Relaxed structures: amorphous SiO2/HfO2 with an oxide layer of 75% In and 25% Zr

Each slab has the added oxide between SiO2 below and HfO2 above. Learned potentials melted, quenched and relaxed it. DFT then relaxed only its middle, for up to 12 steps.

A slab (Hf24In6O109Si24Zr2), relaxed in r2SCAN:
165
Lattice="10.5 0 0 0 10.5 0 0 0 29" pbc="T T F"
O 2.996 5.014 5.035
O 5.366 3.873 5.436
O 5.246 6.572 5.376
Si 4.455 5.193 5.738
O 0.257 4.085 5.999
O 7.318 8.254 5.97
Si 1.819 4.564 6.103
O 7.016 1.911 6.175
O 10.146 8.079 6.324
Si 5.887 7.631 6.46
O 3.101 0.407 6.556
O 2.465 3.141 6.624
Si 5.922 2.995 6.696
O 4.772 8.794 6.713
O 1.563 6.036 6.766
Si 8.675 8.676 6.808
O 8.685 10.321 6.857
O 2.119 8.527 7.142
Si 8.118 1.306 7.209
Si 0.922 7.451 7.205
Si 3.167 1.871 7.304
O 9.255 2.443 7.32
Si 3.418 9.474 7.289
O 4.248 5.209 7.396
O 4.739 2.2 7.452
Si 10.026 3.853 7.453
O 6.521 4.073 7.787
O 6.17 6.789 7.834
O 9.201 5.213 7.853
O 8.483 7.932 8.234
Si 5.619 5.339 8.306
O 7.323 1.287 8.623
O 0.644 3.569 8.607
O 0.328 7.123 8.698
O 2.486 1.594 8.759
Si 9.276 6.598 8.752
O 3.622 9.763 8.892
Si 1.567 2.679 9.555
O 9.321 0.145 9.852
O 5.443 5.16 9.883
Si 7.753 0.607 10.037
O 1.334 9.932 10.107
O 2.513 3.73 10.327
O 8.861 6.403 10.312
Si 2.945 9.848 10.357
O 6.842 9.873 10.458
O 0.654 1.914 10.629
Si 0.175 0.374 10.684
O 3.568 0.684 11.055
O 7.767 1.752 11.228
Si 5.294 5.843 11.336
O 5.466 7.403 11.28
O 3.169 8.676 11.445
Si 2.964 3.975 11.832
O 3.702 5.472 11.779
O 0.526 6.699 11.846
Si 9.462 6.793 11.781
In 6.682 8.763 12.142
O 8.969 8.357 12.181
O 10.457 0.056 12.258
O 4.036 2.901 12.339
Si 4.161 1.268 12.43
In 2.388 7.132 12.377
O 6.209 5.171 12.485
O 5.722 0.881 12.627
Si 7.253 1.424 12.728
O 1.687 4.103 12.826
O 8.697 5.874 12.868
Si 9.402 9.693 13.087
O 7.934 10.438 13.149
Si 7.216 5.915 13.534
O 3.416 0.687 13.702
O 7.518 2.578 13.785
O 6.798 7.461 13.887
O 2.422 6.162 14.218
Si 1.62 4.748 14.328
O 9.924 9.425 14.547
O 7.149 5.156 14.969
O 0.2 4.839 15.126
O 0.935 1.405 15.23
O 2.395 3.666 15.318
O 4.899 2.689 15.399
Hf 2.955 1.443 15.48
Hf 6.9 2.975 15.671
O 1.141 7.86 15.875
O 4.585 6.448 15.986
O 2.535 9.958 15.997
O 7.229 1.09 16.067
In 3.208 7.981 16.135
In 4.066 4.428 16.247
Zr 0.401 9.883 16.213
In 10.495 2.929 16.331
Zr 6.647 6.534 16.555
In 0.113 6.364 16.749
O 8.598 3.517 16.959
O 6.024 8.502 17.066
O 5.974 4.446 17.161
O 9.016 9.248 17.25
O 3.279 1.646 17.429
O 8.649 6.4 17.36
O 0.098 1.063 17.482
Hf 7.266 10.26 17.482
O 0.433 4.565 17.999
O 3.474 7.984 18.202
O 3.443 4.592 18.313
O 0.494 8.001 18.384
O 5.707 0.771 18.602
O 6.465 6.373 18.589
O 8.289 1.012 18.804
Hf 8.867 4.505 18.859
Hf 5.384 8.107 19.13
Hf 9.049 8.122 19.116
Hf 5.333 4.689 19.174
Hf 3.465 1.087 19.262
O 7.188 8.987 19.29
Hf 0.105 1.083 19.411
O 7.095 3.613 19.404
O 1.799 10.311 19.365
Hf 1.877 4.465 19.546
O 1.792 2.403 19.634
Hf 2.092 8.226 19.602
Hf 6.852 1.672 19.89
O 9.738 2.982 19.928
O 9.313 6.222 19.896
O 4.686 2.766 20.004
O 1.665 6.323 20.028
O 4.292 9.682 20.016
O 9.812 9.774 20.043
O 4.588 6.376 20.063
O 3.022 1.09 21.616
O 8.273 1.09 21.605
O 3.023 4.569 21.614
O 8.274 4.567 21.606
O 3.035 8.079 21.611
O 8.287 8.079 21.601
O 0.303 1.081 21.812
O 5.551 1.081 21.811
O 0.303 4.574 21.812
O 5.552 4.574 21.81
O 0.314 8.077 21.802
O 5.562 8.078 21.799
Hf 4.435 2.828 22.102
Hf 9.687 2.826 22.095
Hf 4.447 6.327 22.093
Hf 9.699 6.325 22.088
Hf 4.446 9.828 22.095
Hf 9.699 9.828 22.087
Hf 1.777 1.078 23.203
Hf 7.03 1.079 23.194
Hf 1.778 4.574 23.201
Hf 7.03 4.574 23.195
Hf 1.784 8.076 23.195
Hf 7.036 8.077 23.187
O 0.629 2.826 23.625
O 3.073 2.829 23.583
O 5.882 2.828 23.623
O 8.323 2.828 23.574
O 0.64 6.33 23.619
O 3.081 6.326 23.566
O 5.891 6.332 23.615
O 8.331 6.326 23.557
O 0.639 9.824 23.618
O 3.08 9.829 23.567
O 5.892 9.825 23.617
O 8.332 9.83 23.556

A slab (Hf24In6O109Si24Zr2), relaxed in r2SCAN:
165
Lattice="10.5 0 0 0 10.5 0 0 0 29" pbc="T T F"
O 10.183 8.895 5.055
O 0.717 1.18 5.278
O 9.416 6.224 5.326
O 10.373 3.712 5.404
O 7.665 4.291 5.676
O 4.187 0.811 5.773
O 5.076 3.48 5.818
Si 9.2 7.764 5.821
Si 0.645 10.102 5.75
O 7.568 8.087 5.875
O 2.205 9.547 5.906
O 2.51 2.918 5.955
Si 9.216 4.729 5.98
Si 0.905 2.618 6.081
O 4.89 8.663 6.228
Si 3.995 2.358 6.347
Si 6.223 4.49 6.423
O 5.842 6.102 6.385
Si 3.746 9.859 6.446
Si 6.169 7.696 6.684
O 10.27 10.38 7.083
O 9.73 7.758 7.356
O 9.373 4.705 7.61
O 0.59 2.769 7.701
O 4.166 2.169 7.967
O 6.368 3.982 7.951
Si 9.988 9.17 8.097
O 3.679 10.112 8.066
O 6.127 0.39 8.248
O 6.428 7.874 8.307
Si 10.389 3.931 8.622
Si 4.596 0.791 8.729
O 0.977 9.071 8.717
O 8.571 9.499 8.774
Si 7.441 0.11 9.247
O 0.954 5.034 9.24
O 8.23 1.487 9.406
Si 6.25 4.256 9.502
O 7.096 5.618 9.695
Si 6.517 7.123 9.753
O 9.622 3.439 9.924
O 4.718 4.48 9.95
O 4.343 0.865 10.301
Si 1.196 8.916 10.304
O 5.012 7.054 10.388
Si 8.473 2.582 10.645
O 6.858 3.15 10.564
Si 1.195 5.827 10.643
O 0.778 7.402 10.664
O 2.701 9.273 10.71
O 7.571 7.761 10.806
O 6.889 10.155 10.753
Si 4.348 5.676 11.007
O 0.241 10.036 10.998
O 2.752 5.801 11.062
Si 3.53 10.487 11.383
O 9.056 1.549 11.777
O 0.326 5.128 11.798
Si 7.412 9.013 11.807
Si 9.826 0.194 12.146
O 2.499 1.048 12.078
O 8.459 3.94 12.167
O 5.029 5.347 12.423
O 8.759 9.552 12.533
O 4.469 9.793 12.463
In 6.426 3.893 12.834
Si 9.606 4.913 12.823
O 6.631 8.423 13.144
O 0.269 0.55 13.448
O 9 6.319 13.35
Si 1.818 1.023 13.528
O 5.497 2.323 13.736
O 10.309 4.111 14.081
Zr 4.784 8.81 14.14
O 2.01 2.545 14.171
O 2.664 0.056 14.49
O 7.105 4.904 14.563
Hf 7.571 6.978 14.573
O 2.306 5.091 14.666
Si 1.236 3.928 14.776
In 4.122 2.558 15.116
O 5.553 7.071 15.081
O 3.246 8.092 15.309
O 8.262 8.786 15.426
O 5.06 10.074 15.663
In 3.643 6.102 15.847
O 4.723 4.313 16.201
O 0.994 3.533 16.341
Hf 2.7 9.778 16.358
Hf 6.703 4.624 16.474
O 7.93 6.365 16.518
In 9.929 9.406 16.455
In 6.855 9.861 16.616
O 0.927 0.373 16.671
O 3.336 1.527 16.753
O 1.193 8.262 16.771
O 7.401 2.933 17.11
O 8.646 0.345 17.255
Hf 1.171 2.119 17.61
O 2.594 5.945 17.83
O 6.602 8.439 18.127
Hf 0.869 6.901 18.228
O 9.602 8.305 18.332
O 3.134 10.017 18.338
O 6.148 0.546 18.418
O 6.457 5.497 18.365
O 9.745 5.649 18.383
Hf 7.941 6.942 18.535
Zr 8.04 1.742 18.576
Hf 4.259 1.449 18.651
O 10.069 2.657 18.716
O 2.523 2.678 18.985
O 5.18 3.101 19.128
In 2.935 4.646 19.533
O 1.213 8.049 19.798
Hf 9.695 4.349 19.918
Hf 6.276 9.434 19.9
O 7.94 3.228 20.002
Hf 6.269 4.448 20.035
O 4.602 8.439 20.126
O 8.248 0.323 20.236
O 1.033 5.262 20.246
O 7.955 8.316 20.244
Hf 9.814 9.202 20.219
Hf 2.836 9.284 20.199
O 8.095 5.709 20.349
O 0.961 0.019 20.39
O 4.395 0.475 20.401
O 4.55 5.474 20.423
O 2.793 2.19 21.986
O 6.292 2.188 21.987
O 9.799 2.192 21.988
O 2.791 7.44 21.985
O 6.296 7.436 21.983
O 9.803 7.442 21.986
O 2.789 4.912 22.183
O 6.292 4.91 22.18
O 9.793 4.913 22.18
O 2.794 10.163 22.186
O 6.293 10.16 22.18
O 9.795 10.163 22.185
Hf 1.044 0.778 22.473
Hf 4.542 0.776 22.471
Hf 8.042 0.774 22.472
Hf 1.042 6.029 22.469
Hf 4.54 6.024 22.465
Hf 8.041 6.025 22.467
Hf 2.789 3.439 23.572
Hf 6.289 3.438 23.571
Hf 9.792 3.442 23.572
Hf 2.793 8.688 23.572
Hf 6.293 8.686 23.57
Hf 9.796 8.691 23.574
O 1.042 2.148 23.945
O 4.541 2.143 23.945
O 8.038 2.143 23.943
O 1.043 7.396 23.945
O 4.544 7.391 23.938
O 8.043 7.393 23.938
O 1.038 4.59 23.998
O 4.541 4.584 23.993
O 8.041 4.585 23.994
O 1.045 9.838 24.002
O 4.545 9.833 23.997
O 8.041 9.835 23.997

A slab (Hf24In6O109Si24Zr2), relaxed in r2SCAN:
165
Lattice="10.5 0 0 0 10.5 0 0 0 29" pbc="T T F"
O 1.71 0.561 5.253
O 2.025 3.406 5.381
O 2.77 6.049 5.643
O 9.518 6.581 5.633
O 8.828 3.955 5.692
O 10.242 9.147 5.727
O 4.935 7.755 5.756
O 2.35 8.626 5.761
Si 1.447 2 5.974
O 10.325 1.927 6.097
Si 1.227 9.735 6.096
O 7.623 1.511 6.202
Si 3.375 7.465 6.212
O 7.717 8.217 6.308
Si 2.111 4.739 6.357
Si 9.323 7.994 6.415
Si 8.882 2.516 6.469
Si 9.522 5.212 6.476
Si 6.15 8.318 6.728
O 5.924 9.937 6.82
O 0.576 4.932 6.855
Si 6.875 0.625 7.368
O 2.175 1.933 7.431
O 3.033 4.495 7.652
O 1.116 10.161 7.686
O 8.635 5.38 7.843
O 3.365 7.484 7.837
O 9.944 7.774 7.921
O 8.842 2.826 8.067
O 5.944 7.46 8.108
O 8.086 10.448 8.213
O 5.98 1.523 8.36
Si 1.67 0.915 8.584
Si 8.258 4.146 8.819
Si 4.543 7.228 8.926
O 6.67 3.954 9.042
Si 3.424 4.448 9.193
O 4.247 3.096 9.379
Si 5.775 2.67 9.47
O 4.318 5.742 9.546
Si 9.554 8.032 9.452
O 2.733 0.154 9.585
O 0.87 1.895 9.63
O 7.948 8.342 9.692
Si 8.321 9.947 9.742
O 9.937 9.592 9.896
O 2.156 4.239 10.213
O 8.991 4.425 10.23
O 4.47 8.223 10.158
O 10.015 6.82 10.358
Si 1.636 2.783 10.771
O 7.678 0.281 10.912
O 6.025 2.217 10.995
Si 2.91 0.321 11.201
Si 9.153 5.716 11.204
O 2.86 1.925 11.425
O 7.635 6.16 11.641
Si 4.621 8.54 11.729
O 4.252 10.13 11.775
Si 7.143 1.467 11.889
O 0.687 3.129 12.011
O 1.688 10.17 12.073
O 8.357 2.469 12.178
O 6.175 8.326 12.18
O 9.992 5.58 12.539
O 3.676 7.613 12.638
Si 7.082 7.14 12.799
In 1.326 5 13.023
O 9.803 0.03 13.097
O 6.728 0.832 13.299
Zr 9.863 2.252 13.405
O 3.328 4.542 13.382
Si 0.876 10.194 13.457
O 8.356 7.794 13.597
O 6.308 6.444 14.071
In 8.175 9.815 14.164
O 1.153 1.096 14.31
In 4.138 6.49 14.261
O 0.059 3.855 14.418
O 1.071 8.898 14.374
O 4.523 2.356 14.601
Si 3.669 3.686 14.762
O 1.728 6.207 14.867
O 8.666 1.828 15.035
O 6.373 9.738 15.149
Hf 5.955 1.27 15.464
O 2.301 3.422 15.612
O 4.517 4.837 15.591
In 8.098 6.859 15.559
O 3.68 7.742 15.937
Hf 0.63 4.864 16.038
O 8.926 8.821 16.029
O 9.007 5.048 16.079
Hf 1.673 8.111 16.077
Hf 1.462 1.553 16.31
O 6.513 3.37 16.466
Zr 8.518 3.073 16.627
O 2.095 10.091 16.631
O 4.675 0.443 16.706
In 5.287 8.936 16.711
O 0.369 6.69 17.013
O 0.216 3.165 17.102
O 7.315 1.071 17.204
O 6.699 6.434 17.172
O 10.268 0.796 17.375
Hf 5.42 4.836 17.438
Hf 8.66 10.001 17.704
O 2.779 1.827 17.767
O 3.475 5.205 17.971
O 6.88 8.986 18.061
O 1.764 8.289 18.442
O 4.269 8.659 18.548
Hf 3.1 10.393 18.465
O 8.517 3.009 18.654
O 5.357 3.366 18.893
O 9.122 8.506 18.948
Hf 0.043 7.129 19.02
Hf 6.686 1.78 19.064
Hf 10.435 2.083 19.096
Hf 3.33 6.939 19.066
Hf 7.163 7.278 19.071
In 3.249 3.273 19.249
O 5.345 6.173 19.415
O 8.512 0.634 19.537
O 5.054 0.652 19.514
O 8.699 6.04 19.454
O 1.509 0.488 19.572
O 1.282 3.357 19.568
O 1.609 5.986 19.631
O 3.359 1.896 21.174
O 6.86 1.903 21.179
O 10.353 1.899 21.168
O 3.368 7.144 21.169
O 10.358 7.146 21.164
O 6.875 7.151 21.173
O 3.365 4.617 21.37
O 6.864 4.623 21.376
O 10.363 4.617 21.366
O 3.367 9.869 21.361
O 6.865 9.873 21.369
O 10.361 9.872 21.358
Hf 1.612 0.484 21.647
Hf 5.115 0.487 21.66
Hf 8.612 0.491 21.653
Hf 1.614 5.73 21.651
Hf 5.115 5.735 21.658
Hf 8.617 5.739 21.655
Hf 10.365 8.399 22.748
Hf 3.36 3.146 22.762
Hf 10.36 3.147 22.758
Hf 6.862 3.153 22.766
Hf 3.366 8.398 22.752
Hf 6.87 8.4 22.758
O 1.605 1.85 23.123
O 5.107 1.853 23.136
O 8.613 1.857 23.131
O 1.614 7.102 23.117
O 5.12 7.103 23.128
O 8.624 7.107 23.13
O 1.612 4.293 23.185
O 5.109 4.296 23.19
O 8.614 4.301 23.187
O 1.615 9.544 23.172
O 5.115 9.544 23.182
O 8.617 9.55 23.18

A slab (Hf24In6O109Si24Zr2), relaxed in r2SCAN:
165
Lattice="10.5 0 0 0 10.5 0 0 0 29" pbc="T T F"
O 8.546 9.016 5.156
O 9.991 1.163 5.353
O 8.214 6.169 5.386
O 1.482 3.083 5.782
O 9.409 3.753 5.799
Si 7.879 7.685 5.92
Si 9.007 10.452 5.908
O 6.736 4.058 5.982
O 7.59 0.715 6.125
Si 10.462 2.546 6.142
O 2.165 5.665 6.065
O 6.249 7.796 6.075
Si 8.198 4.75 6.229
O 4.088 3.887 6.402
O 3.49 7.952 6.369
Si 2.477 4.132 6.55
O 5.176 10.099 6.591
Si 4.969 8.501 6.813
Si 5.566 3.624 7.03
Si 2.273 7.023 6.963
O 0.841 7.789 7.012
Si 6.334 0.602 7.143
O 9.816 9.944 7.233
O 5.664 2.043 7.343
O 8.616 7.689 7.357
O 10.492 2.224 7.725
Si 10.016 8.405 7.734
O 8.33 4.993 7.846
O 2.137 4.033 8.135
O 5.89 4.426 8.429
O 4.992 8.235 8.402
O 6.987 0.029 8.508
O 2.608 6.528 8.488
Si 7.31 4.896 9.11
Si 0.151 1.731 9.238
Si 2.316 5.103 9.334
O 10.126 8.5 9.335
O 1.415 0.868 9.472
Si 3.995 8.211 9.646
O 9.296 0.697 9.667
O 2.837 9.213 9.725
O 8.037 3.569 9.787
Si 7.6 0.392 9.954
O 0.021 2.967 10.277
O 7.119 5.976 10.268
O 1.173 5.442 10.445
O 3.387 4.64 10.469
Si 9.678 9.58 10.456
O 8.053 9.533 10.739
O 6.68 1.422 10.759
Si 9.184 3.508 10.976
O 4.562 7.635 11.005
In 2.106 0.025 11.243
O 0.196 9.757 11.612
Si 2.247 5.008 11.689
O 9.087 4.963 11.655
Si 7.504 5.402 11.796
O 8.631 2.396 12.047
O 6.597 4.016 12.025
Si 6.989 2.421 12.063
O 3.155 1.323 12.287
O 2.831 6.313 12.417
Si 3.834 7.552 12.508
O 1.708 3.942 12.712
O 2.876 8.884 12.766
O 7.288 6.524 12.862
O 6.315 1.736 13.324
O 4.891 7.518 13.679
In 2.491 2.415 13.808
O 1.241 10.381 14.101
Si 2.065 8.987 14.227
O 9.127 4.32 14.533
O 1.317 7.599 14.529
Si 5.512 1.567 14.738
Zr 6.642 7.13 14.652
O 4.26 2.659 14.85
O 4.904 0.128 14.941
O 9.318 0.843 14.977
O 3.421 5.375 15.13
O 8.645 7.51 15.179
Si 0.347 0.51 15.345
In 8.602 2.697 15.521
O 3.062 8.952 15.528
O 1.257 1.85 15.768
In 9.655 5.809 15.771
O 6.6 8.872 15.788
O 6.588 2.104 15.853
O 6.324 5.635 15.896
Hf 2.602 6.87 15.985
In 4.612 4.214 16.223
O 0.215 9.821 16.436
O 1.038 5.635 16.551
Hf 8.56 8.982 16.626
Hf 4.82 9.426 16.6
O 4.429 7.35 17.054
O 5.182 0.664 17.584
O 8.517 2.787 17.595
O 8.623 5.291 17.584
O 9.976 7.954 17.71
O 8.013 0.113 17.783
O 2.698 0.16 17.812
O 3 3.82 17.789
O 5.874 3.845 17.873
O 7.518 7.712 17.928
Zr 1.734 2.023 18.003
Hf 6.681 5.922 17.952
Hf 6.706 1.88 18.078
O 2.125 7.369 18.079
Hf 1.117 9.257 18.358
Hf 1.37 5.304 18.522
O 0.427 3.494 18.643
O 0.287 0.753 18.657
O 4.943 9.079 18.881
Hf 9.043 4.013 19.208
O 5.169 5.921 19.308
Hf 3.845 7.457 19.309
Hf 4.075 0.364 19.427
In 4.363 3.89 19.547
Hf 9.01 7.436 19.462
Hf 9.056 0.22 19.56
O 10.317 5.783 19.601
O 5.359 1.986 19.685
O 2.667 1.982 19.809
O 8.056 2.098 19.873
O 2.713 5.61 19.943
O 7.748 5.611 19.86
O 10.365 9.059 19.87
O 2.602 9.162 19.929
O 7.876 9.124 20.027
O 3.81 0.364 21.574
O 9.063 0.367 21.583
O 3.809 3.868 21.576
O 9.059 3.87 21.583
O 3.811 7.367 21.574
O 9.062 7.366 21.581
O 1.283 0.372 21.773
O 6.535 0.374 21.773
O 1.281 3.871 21.771
O 6.534 3.873 21.774
O 1.284 7.37 21.773
O 6.535 7.373 21.775
Hf 2.397 2.122 22.058
Hf 7.649 2.122 22.065
Hf 2.398 5.621 22.059
Hf 7.65 5.622 22.067
Hf 2.399 9.121 22.059
Hf 7.651 9.122 22.066
Hf 5.062 0.37 23.159
Hf 10.315 0.371 23.166
Hf 5.062 3.871 23.16
Hf 10.315 3.871 23.165
Hf 5.062 7.371 23.16
Hf 10.314 7.37 23.165
O 3.767 2.119 23.529
O 9.019 2.122 23.538
O 3.769 5.622 23.53
O 9.02 5.623 23.541
O 3.769 9.119 23.532
O 9.021 9.118 23.54
O 0.96 2.122 23.587
O 6.208 2.122 23.587
O 0.962 5.62 23.585
O 6.209 5.621 23.588
O 0.961 9.122 23.585
O 6.209 9.123 23.587

A slab (Hf24In6O109Si24Zr2), relaxed in r2SCAN:
165
Lattice="10.5 0 0 0 10.5 0 0 0 29" pbc="T T F"
O 1.194 2.421 5.206
O 9.444 0.815 5.565
O 3.773 2.955 5.631
O 1.853 4.984 5.588
O 1.628 7.661 5.683
O 5.391 8.342 5.84
Si 2.246 3.444 5.923
O 3.962 6.274 5.91
O 7.312 9.922 5.864
O 5.031 0.62 5.98
Si 0.433 1.247 6.027
O 1.341 10.381 5.984
O 9.752 8.802 6.154
Si 2.404 6.354 6.278
O 6.418 5.698 6.411
Si 0.856 8.887 6.422
Si 8.786 10.09 6.417
Si 4.861 2.137 6.538
O 6.269 3.005 6.55
Si 5.823 9.786 6.453
Si 5.295 6.881 6.553
Si 6.443 4.4 7.403
O 0.125 1.775 7.531
O 2.088 3.343 7.522
O 2.34 6.485 7.907
O 1.108 8.76 8.019
O 8.699 10.322 8.032
O 4.353 1.982 8.089
O 5.719 9.681 8.082
O 5.27 7.155 8.155
O 5.158 4.375 8.398
O 7.704 4.504 8.434
Si 0.986 2.712 8.511
Si 1.553 7.498 8.921
Si 5.941 8.342 9.011
O 0.121 3.906 9.158
O 7.34 7.288 9.224
Si 4.615 3.134 9.252
O 0.387 6.59 9.524
Si 8.521 10.466 9.615
O 1.478 1.684 9.697
Si 7.55 5.704 9.691
O 8.127 1.467 10.143
Si 10.497 5.164 10.145
O 9.972 9.9 10.12
O 3.34 3.682 10.163
O 2.397 8.045 10.171
O 4.955 8.652 10.231
O 5.701 2.6 10.29
O 7.408 9.513 10.349
O 8.958 5.401 10.519
O 6.424 5.386 10.789
Si 3.548 8.876 10.916
O 3.138 10.467 10.905
Si 1.912 0.986 11.071
Si 6.923 2 11.158
O 1.069 4.69 11.319
Si 2.486 3.909 11.514
Si 10.193 9.586 11.674
O 6.243 0.713 11.891
O 0.845 0.226 12.073
O 2.233 2.31 12.062
Si 7.082 9.836 12.133
O 10.441 8.139 12.237
O 7.491 2.969 12.315
O 3.743 8.304 12.423
O 6.388 8.382 12.395
O 8.793 10.164 12.382
In 6.933 4.935 12.711
O 3.19 4.609 12.781
Si 5.096 7.841 13.189
O 8.92 5.556 13.423
O 5.457 6.289 13.482
O 1.642 6.53 13.902
O 7.072 10.102 13.938
In 1.515 1.903 14.109
Zr 10.259 7.209 14.092
O 9.983 1.983 14.23
Si 2.462 5.17 14.165
Hf 8.961 0.229 14.446
O 1.339 3.973 14.501
Hf 9.701 4.243 14.716
O 4.902 8.295 14.754
O 6.261 4.404 14.904
O 9.857 9.051 14.864
O 2.583 0.785 15.256
O 3.557 5.228 15.35
O 10.152 5.891 15.64
O 5.229 0.999 15.739
Hf 5.656 6.263 15.67
Hf 6.09 9.665 15.749
O 7.117 7.76 15.884
O 7.867 0.844 15.974
Zr 6.467 2.683 15.961
O 8.472 3.591 16.038
Hf 3.497 0.932 16.983
O 4.805 3.031 17.117
O 4.458 9.459 17.227
O 4.505 6.632 17.332
In 3.239 4.534 17.399
O 6.741 5.72 17.437
O 2.252 2.612 17.542
O 1.967 6.243 17.675
In 8.142 7.876 17.734
O 6.875 9.705 17.672
O 2.037 9.82 17.678
O 7.168 2.599 17.915
In 8.352 4.519 18.015
Hf 3.044 8.019 17.968
In 8.309 0.727 18.106
O 9.494 9.365 18.223
O 10.288 4.118 18.451
O 9.337 6.436 18.454
O 10.122 1.265 18.797
O 4.544 1.014 18.9
Hf 0.666 9.906 19.146
Hf 1.015 2.67 19.155
Hf 5.601 2.769 19.197
O 4.466 4.504 19.191
Hf 0.622 5.996 19.15
Hf 5.628 6.181 19.171
Hf 5.556 9.723 19.202
O 1.516 7.967 19.546
O 4.304 8.015 19.489
O 6.896 7.882 19.565
O 6.985 4.5 19.718
O 6.949 0.831 19.753
O 1.894 0.919 19.781
O 1.854 4.462 19.758
O 0.558 2.691 21.329
O 5.808 2.689 21.331
O 0.557 6.192 21.328
O 5.807 6.192 21.329
O 0.557 9.693 21.327
O 5.807 9.69 21.328
O 3.086 2.683 21.525
O 8.335 2.685 21.526
O 3.086 6.182 21.524
O 8.336 6.183 21.527
O 3.085 9.684 21.525
O 8.335 9.684 21.524
Hf 1.972 0.934 21.814
Hf 7.222 0.933 21.812
Hf 1.973 4.434 21.813
Hf 7.223 4.435 21.814
Hf 1.973 7.934 21.811
Hf 7.223 7.934 21.813
Hf 4.558 2.683 22.915
Hf 9.809 2.684 22.915
Hf 4.558 6.183 22.914
Hf 9.809 6.184 22.913
Hf 4.559 9.682 22.913
Hf 9.809 9.683 22.913
O 0.604 0.939 23.287
O 3.413 0.933 23.339
O 5.854 0.935 23.285
O 8.664 0.934 23.337
O 0.604 4.439 23.283
O 3.413 4.432 23.339
O 5.853 4.438 23.286
O 8.663 4.434 23.342
O 0.604 7.939 23.284
O 3.413 7.932 23.337
O 5.854 7.938 23.286
O 8.664 7.933 23.338

A slab (Hf24In6O109Si24Zr2), relaxed in r2SCAN:
165
Lattice="10.5 0 0 0 10.5 0 0 0 29" pbc="T T F"
O 4.05 3.231 5.163
O 6.595 4.036 5.236
O 1.349 4.02 5.416
O 7.47 6.649 5.427
O 6.12 1.372 5.573
O 3.249 5.728 5.646
O 5.039 7.69 5.582
Si 5.555 2.891 5.748
O 9.084 4.483 5.835
O 6.96 9.418 5.783
Si 2.902 4.169 5.896
Si 7.578 5.099 6
Si 6.583 7.89 6.063
O 8.576 0.774 6.255
Si 0.034 3.964 6.4
Si 3.808 7.034 6.41
Si 7.029 0.372 6.509
O 2.605 8.134 6.52
O 0.008 2.388 6.788
O 0.534 10.145 6.752
Si 9.966 0.881 7.065
O 5.448 2.96 7.354
Si 1.488 8.949 7.406
O 2.979 3.756 7.487
O 6.995 5.216 7.536
O 0.316 5.029 7.592
O 6.71 7.757 7.687
O 4.504 6.445 7.784
O 0.514 7.755 7.962
O 6.599 0.377 8.134
Si 4.164 3.02 8.311
Si 6.077 6.374 8.254
O 2.411 9.719 8.492
O 9.461 0.794 8.594
Si 0.559 6.25 8.603
O 3.743 1.508 8.72
O 1.996 6.189 9.333
Si 2.614 0.567 9.407
O 1.277 1.492 9.536
O 4.771 3.595 9.711
Si 6.353 10.331 9.673
O 9.98 6.332 9.83
O 6.258 6.488 9.843
O 5.301 9.031 9.891
Si 10.277 1 9.986
O 7.683 9.796 10.37
O 5.831 1.162 10.461
Si 5.343 7.574 10.644
O 0.029 10.091 10.696
Si 5.71 2.753 10.78
O 7.212 3.389 10.779
Si 2.337 6.767 10.817
O 3.929 6.788 10.808
O 3.068 0.096 10.893
O 9.514 2.069 10.915
In 9.17 8.696 11.006
O 1.9 8.261 11.239
Si 10.186 5.936 11.43
Si 8.588 3.184 11.629
O 9.498 4.536 11.664
O 1.327 5.827 11.779
Si 2.563 9.556 12.023
O 4.998 2.994 12.205
O 9.483 7.154 12.213
O 5.863 7.619 12.175
O 3.806 8.987 12.968
O 1.511 10.226 13.032
O 8.247 2.898 13.161
Si 4.737 7.698 13.374
O 3.732 6.463 13.613
Si 4.485 2.808 13.724
O 3.123 3.67 14.026
O 4.506 1.253 14.126
Zr 2.196 5.471 14.473
In 7.662 4.123 14.638
O 1.111 7.244 14.623
O 5.587 3.664 14.701
O 5.706 7.819 14.676
In 1.456 9.34 14.793
O 8.154 6.251 14.93
O 0.244 5.058 15.49
Si 6.862 7.107 15.584
In 4.427 0.41 15.978
O 8.269 2.723 16.038
Zr 10.107 7.045 16.102
O 3.042 9.37 16.104
O 3.043 5.38 16.272
O 7.582 8.345 16.345
In 10.254 3.242 16.409
O 6.201 5.836 16.418
O 0.275 8.963 16.426
O 1.15 1.768 16.525
Hf 4.706 4.232 16.481
O 4.015 2.32 16.7
O 5.742 10.492 17.58
O 0.974 7.042 17.807
O 6.187 3.847 17.934
O 8.989 6.8 17.897
Hf 2.33 2.222 18.031
Hf 2.185 8.884 17.965
O 8.56 0.34 18.122
In 7.536 2.17 18.075
O 1.082 3.953 18.108
O 8.894 3.95 18.191
O 3.509 7.345 18.177
Hf 7.226 9.213 18.223
O 3.002 0.285 18.259
O 3.623 4.045 18.314
Hf 7.365 5.543 18.509
Hf 2.264 5.617 18.52
O 6.456 7.346 18.487
O 0.611 9.177 19.297
O 0.674 1.846 19.409
Hf 4.597 0.292 19.604
O 5.964 1.888 19.571
Hf 10.044 7.271 19.579
Hf 9.873 0.308 19.668
Hf 10.176 3.742 19.706
Hf 4.833 7.386 19.733
Hf 4.951 3.637 19.774
O 5.905 9.266 19.838
O 5.911 5.445 19.927
O 0.704 5.615 19.931
O 8.638 8.964 19.977
O 3.442 2.127 20.096
O 8.74 2.124 20.138
O 8.631 5.642 20.143
O 3.378 9.032 20.086
O 3.391 5.713 20.189
O 4.553 0.335 21.776
O 9.801 0.336 21.769
O 4.55 3.831 21.777
O 9.799 3.833 21.772
O 4.548 7.329 21.77
O 9.797 7.331 21.765
O 2.023 0.334 21.97
O 7.27 0.331 21.967
O 2.02 3.832 21.971
O 7.269 3.83 21.969
O 2.016 7.332 21.96
O 7.267 7.331 21.959
Hf 8.383 5.582 22.248
Hf 8.383 9.081 22.246
Hf 3.136 2.084 22.261
Hf 8.385 2.081 22.254
Hf 3.134 5.584 22.254
Hf 3.134 9.081 22.252
Hf 0.547 0.331 23.357
Hf 5.798 0.329 23.361
Hf 0.545 3.832 23.36
Hf 5.797 3.83 23.362
Hf 0.545 7.332 23.352
Hf 5.797 7.329 23.355
O 4.499 2.084 23.74
O 9.748 2.084 23.732
O 4.498 5.585 23.732
O 9.746 5.587 23.727
O 4.5 9.08 23.727
O 9.749 9.083 23.722
O 1.69 2.082 23.784
O 6.942 2.078 23.78
O 1.689 5.585 23.778
O 6.942 5.582 23.776
O 1.691 9.079 23.777
O 6.943 9.077 23.777
